Relaxed structures from a DFT study of Al on Si's site next to interstitial H in Si3N4 (P63/m)

They can include metastable forms and reference structures, such as a clean host or a free molecule. Learned potentials proposed many of the starting structures, and made any amorphous part.

A periodic cell (AlHN96Si71, charge -2), relaxed in r2SCAN:
169
Lattice="0 -13.173 0 11.4081 -6.5865 0 -3.8027 6.5865 11.6245" pbc="T T T"
N 8.622 -15.342 0.719
Si 5.397 -14.68 0.73
Si 10.036 -14.338 0.711
N 5.211 -12.961 0.732
N 1.373 -11.213 0.723
N 8.981 -11.22 0.719
Si -0.21 -10.501 0.7
N 0.006 -8.789 0.702
N 4.82 -8.765 0.735
N 7.611 -8.78 0.695
Si 1.591 -8.112 0.723
Si 9.212 -8.107 0.714
Si 6.231 -7.744 0.737
N 1.42 -6.387 0.723
N 9.007 -6.37 0.713
N 5.179 -4.599 0.715
Si 3.593 -3.908 0.727
N 1.053 -2.209 0.708
N 3.811 -2.193 0.733
Si 2.423 -1.163 0.728
Si 7.396 -10.501 0.777
N 10.073 -8.585 2.085
N 10.379 -17.555 2.15
Si 7.811 -15.837 2.174
N 6.228 -15.128 2.182
N 2.374 -13.39 2.18
N 10.033 -13.406 2.158
Si 5.213 -12.001 2.196
Si 2.208 -11.664 2.179
Si 9.827 -11.681 2.162
N 3.798 -10.984 2.181
N 6.614 -11.015 2.224
Si 4.002 -9.267 2.185
N 2.409 -8.573 2.175
N 6.148 -6.771 2.169
Si 1.388 -5.442 2.181
Si 8.98 -5.416 2.178
Si 6.009 -5.056 2.173
N 0.014 -4.414 2.167
N 2.795 -4.425 2.179
N 7.592 -4.369 2.153
Si 0.202 -2.689 2.16
N 7.491 -8.771 3.538
N 8.618 -15.337 3.628
Si 5.373 -14.691 3.629
Si 10.033 -14.33 3.625
N 5.14 -12.985 3.625
N 8.997 -11.301 3.595
N 1.344 -11.226 3.622
Si -0.229 -10.5 3.618
N -0.001 -8.789 3.624
N 4.749 -8.73 3.639
Si 1.587 -8.116 3.634
Al 9.188 -8.109 3.626
Si 6.188 -7.746 3.622
N 1.425 -6.391 3.634
N 9.011 -6.286 3.626
N 5.182 -4.596 3.631
Si 3.59 -3.919 3.636
N 1.011 -2.202 3.632
N 3.787 -2.205 3.634
Si 2.397 -1.172 3.633
Si 7.449 -10.466 3.787
Si 5.09 -12.046 5.084
Si 2.161 -11.67 5.084
N 6.443 -11.052 5.088
N 3.731 -10.983 5.086
H 8.279 -10.009 5.085
Si 3.99 -9.27 5.088
N 2.401 -8.568 5.096
N -1.375 -6.809 5.083
N 6.159 -6.778 5.083
Si 1.381 -5.438 5.088
Si 8.981 -5.41 5.071
Si -1.589 -5.075 5.083
Si 6.011 -5.06 5.086
N 0.012 -4.403 5.088
N 2.792 -4.429 5.09
N 7.592 -4.365 5.103
Si 0.196 -2.678 5.107
Si 7.806 -2.658 5.083
N 6.222 -1.953 5.08
N 2.364 -0.221 5.089
N -1.027 2.21 5.09
N -1.333 -1.966 5.179
Si 7.481 -10.464 6.361
N 8.619 -15.332 6.537
N 5.145 -12.985 6.543
N 1.35 -11.22 6.548
Si -0.221 -10.495 6.544
N 4.801 -8.748 6.532
Si 1.587 -8.108 6.548
Si -1.375 -7.741 6.541
Si 6.216 -7.73 6.538
N 1.418 -6.383 6.549
N 9.016 -6.347 6.542
N 5.177 -4.601 6.543
Si 3.588 -3.916 6.545
N 3.799 -2.204 6.535
Si 5.382 -1.517 6.534
Si 2.418 -1.167 6.546
N 9.002 -11.317 6.578
N 0.001 -8.785 6.557
N 7.598 -8.719 6.626
Si 9.205 -8.08 6.553
N 1.049 -2.214 6.561
N 6.62 -10.983 7.926
Si 5.223 -11.99 7.964
N 3.807 -10.975 7.983
Si 4.018 -9.261 7.985
N 2.426 -8.561 7.999
N -1.369 -6.822 8.013
N 6.166 -6.774 7.997
Si 1.385 -5.431 8.001
Si -1.582 -5.103 8.01
Si 6.005 -5.055 7.995
N 0.004 -4.399 8.012
N 2.791 -4.416 8.005
N 7.598 -4.379 8
Si 0.208 -2.68 8.001
Si 7.814 -2.665 7.988
N 6.232 -1.959 7.979
N -1.361 -1.95 8.018
N 2.382 -0.209 7.995
Si -2.429 1.165 7.993
Si 2.219 1.515 7.989
N -1.027 2.188 8.003
Si 7.396 -10.504 9.388
N 4.822 -8.758 9.44
Si 6.23 -7.741 9.434
N -2.423 -4.628 9.45
N 3.806 -2.186 9.433
Si 5.397 -1.5 9.429
Si 2.42 -1.154 9.45
N -2.4 0.211 9.448
N 5.217 0.222 9.424
N 1.379 1.965 9.442
Si -0.205 2.667 9.449
N -2.778 4.407 9.44
N 0.012 -8.794 9.466
N 7.609 -8.781 9.454
Si 1.598 -8.106 9.452
Si -1.369 -7.759 9.456
N 1.418 -6.382 9.455
N 5.177 -4.602 9.45
Si 3.592 -3.902 9.463
N 1.027 -2.185 9.456
Si -2.211 -1.517 9.451
Si 5.191 -12.015 10.884
N 3.804 -10.975 10.885
N 6.592 -10.994 10.867
Si 4.016 -9.261 10.892
N 2.434 -8.552 10.903
N -1.402 -6.798 10.901
N 6.201 -6.793 10.888
Si 1.391 -5.426 10.91
Si -1.59 -5.072 10.899
Si 6.01 -5.067 10.897
N 0.001 -4.394 10.904
N 2.789 -4.405 10.916
N 7.603 -4.391 10.895
Si 0.215 -2.677 10.907
Si 7.814 -2.673 10.893
N -1.368 -1.97 10.902
N 6.24 -1.953 10.865
N 2.387 -0.205 10.901
Si -2.425 1.156 10.9
Si 2.215 1.519 10.897
N -1.015 2.169 10.9
